Relaxed surfaces of Sr2Pd2Pt (Immm)

Miller indices refer to the conventional cell with roughly a = 4.7 Å, b = 5.6 Å, c = 9.1 Å. A slab's termination, or an adsorbate's site, needn't be the most stable one. Unless it was free, the lattice is the bulk crystal's, which may come from another functional.

A (112) slab with H added as an adsorbate (1 H, 6 Pd, 3 Pt and 6 Sr atoms), relaxed in RPBE with the first 8 atoms held:
16
Lattice="5.9001 0 0 0.8309 7.3256 0 0 0 22.506" pbc="T T F"
Pd 2.009 3.089 6.676
Sr 3.574 0.376 6.809
Pt 2.043 5.679 7.409
Sr 4.927 3.937 7.484
Pd 0.602 1 7.827
Pd 5.957 6.326 9.261
Sr 1.875 3.502 9.751
Pt 4.956 1.627 10.003
Sr 2.973 7.065 10.246
Pd 4.794 4.253 10.745
Pd 3.423 2.255 12.154
Sr 5.817 6.673 12.51
Pt 2.893 4.862 12.683
Sr 0.432 2.917 13.226
Pd 2.014 0.227 13.321
H 2.185 5.859 13.848

A (112) slab with H added as an adsorbate (1 H, 6 Pd, 3 Pt and 6 Sr atoms), relaxed in RPBE with the first 8 atoms held:
16
Lattice="5.9001 0 0 0.8309 7.3256 0 0 0 22.506" pbc="T T F"
Pd 2.009 3.089 6.676
Sr 3.574 0.376 6.809
Pt 2.043 5.679 7.409
Sr 4.927 3.937 7.484
Pd 0.602 1 7.827
Pd 5.957 6.326 9.261
Sr 1.875 3.502 9.751
Pt 4.956 1.627 10.003
Sr 2.975 7.067 10.254
Pd 4.772 4.234 10.753
Pd 3.481 2.218 12.245
Sr 5.806 6.647 12.499
Pt 2.747 4.906 12.56
Sr 0.478 2.902 13.238
Pd 2.011 0.112 13.369
H 2.718 1.66 13.771

A (112) slab with CO added as an adsorbate (1 C, 1 O, 6 Pd, 3 Pt and 6 Sr atoms), relaxed in RPBE with the first 8 atoms held:
17
Lattice="5.9001 0 0 0.8309 7.3256 0 0 0 22.506" pbc="T T F"
Pd 2.009 3.089 6.676
Sr 3.574 0.376 6.809
Pt 2.043 5.679 7.409
Sr 4.927 3.937 7.484
Pd 0.602 1 7.827
Pd 5.957 6.326 9.261
Sr 1.875 3.502 9.751
Pt 4.956 1.627 10.003
Sr 2.967 7.092 10.23
Pd 4.859 4.267 10.74
Pd 3.417 2.338 12.177
Sr 5.745 6.912 12.537
Pt 3.141 4.939 12.707
Pd 1.992 0.298 13.406
Sr 0.437 3.207 13.427
C 2.05 5.839 14.019
O 1.011 5.549 14.649

A (112) slab (6 Pd, 3 Pt and 6 Sr atoms), relaxed in RPBE with the first 8 atoms held:
15
Lattice="5.9001 0 0 0.8309 7.3256 0 0 0 22.506" pbc="T T F"
Pd 2.009 3.089 6.676
Sr 3.574 0.376 6.809
Pt 2.043 5.679 7.409
Sr 4.927 3.937 7.484
Pd 0.602 1 7.827
Pd 5.957 6.326 9.261
Sr 1.875 3.502 9.751
Pt 4.956 1.627 10.003
Sr 2.969 7.081 10.251
Pd 4.783 4.253 10.737
Pd 3.403 2.261 12.177
Sr 5.812 6.655 12.505
Pt 2.798 4.914 12.602
Sr 0.432 2.894 13.189
Pd 1.994 0.181 13.325

A (001) slab (6 Pd, 3 Pt and 6 Sr atoms), relaxed in r2SCAN:
15
Lattice="4.6383 0 0 0 5.5431 0 0 0 27.9492" pbc="T T F"
Sr 0 0 7.811
Pd 2.319 1.386 9.405
Pd 2.319 4.157 9.405
Pt 0 2.772 9.573
Sr 0 0 11.271
Sr 2.319 2.772 12.159
Pt 2.319 0 13.975
Pd 0 1.408 13.975
Pd 0 4.135 13.975
Sr 2.319 2.772 15.79
Sr 0 0 16.678
Pt 0 2.772 18.376
Pd 2.319 1.386 18.544
Pd 2.319 4.157 18.544
Sr 0 0 20.138

A (011) slab (6 Pd, 3 Pt and 6 Sr atoms), relaxed in r2SCAN:
15
Lattice="4.6383 0 0 2.3191 5.2816 0 0 0 27.6891" pbc="T T F"
Sr 4.638 5.249 7.585
Pd 4.638 2.206 8.055
Pt 2.319 2.87 9.145
Pd 4.638 3.73 10.33
Sr 4.638 0.619 10.535
Sr 2.319 2.856 12.409
Pd 4.638 5.087 12.659
Pt 4.638 0.536 13.845
Pd 2.319 1.267 15.03
Sr 4.638 3.498 15.28
Sr 4.638 0.453 17.154
Pd 2.319 2.624 17.359
Pt 4.638 3.484 18.544
Pd 2.319 4.147 19.634
Sr 2.319 1.105 20.105

A (112) slab (12 Pd, 6 Pt and 12 Sr atoms), relaxed in r2SCAN:
30
Lattice="5.7683 0 0 0.7986 7.1835 0 0 0 30.7221" pbc="T T F"
Pd 1.936 3.002 7.944
Sr 3.499 0.373 8.02
Sr 4.796 3.873 8.669
Pt 1.991 5.549 8.658
Pd 0.577 0.955 9.062
Pd 5.807 6.188 10.483
Sr 1.791 3.361 10.906
Pt 4.768 1.621 11.123
Sr 2.901 6.874 11.427
Pd 4.582 4.191 11.888
Pd 3.225 2.178 13.292
Sr 5.679 6.662 13.658
Pt 2.995 4.792 13.994
Sr 6.022 2.989 14.264
Pd 1.909 0.218 14.651
Pd 1.37 5.407 16.071
Sr 3.025 2.636 16.458
Pt 0.284 0.833 16.728
Sr 4.167 6.147 17.064
Pd 5.822 3.448 17.43
Pd 4.465 1.435 18.834
Sr 1.177 5.935 19.295
Pt 4.279 4.004 19.6
Sr 1.488 2.264 19.817
Pd 4.039 6.62 20.239
Pd 2.701 4.67 21.66
Pt 1.288 0.076 22.064
Sr 4.251 1.752 22.053
Sr 5.548 5.252 22.702
Pd 1.343 2.623 22.778

A (013) slab (12 Pd, 6 Pt and 12 Sr atoms), relaxed in r2SCAN:
30
Lattice="4.6383 0 0 2.3191 9.4524 0 0 0 29.9209" pbc="T T F"
Pd 2.319 8.402 7.866
Sr 2.319 2.879 7.967
Sr 4.638 6.312 8.537
Pt 4.638 9.377 8.703
Pd 4.638 1.316 9.131
Pd 4.638 3.749 10.183
Sr 2.319 8.172 10.817
Pt 2.319 4.886 10.889
Sr 2.319 1.633 11.306
Pd 4.638 6.11 11.637
Pd 4.638 8.504 13.016
Sr 4.638 3.603 13.365
Pt 4.638 0.309 13.686
Sr 2.319 6.462 13.872
Pd 2.319 1.538 14.331
Pd 2.319 3.937 15.59
Sr 4.638 8.465 16.049
Pt 4.638 5.166 16.235
Sr 4.638 1.872 16.555
Pd 2.319 6.423 16.905
Pd 2.319 8.817 18.284
Sr 2.319 3.842 18.615
Pt 2.319 0.589 19.032
Sr 4.638 6.756 19.104
Pd 4.638 1.726 19.738
Pd 4.638 4.159 20.79
Pt 2.319 5.551 21.218
Sr 2.319 8.616 21.383
Sr 2.319 2.596 21.954
Pd 4.638 6.526 22.055
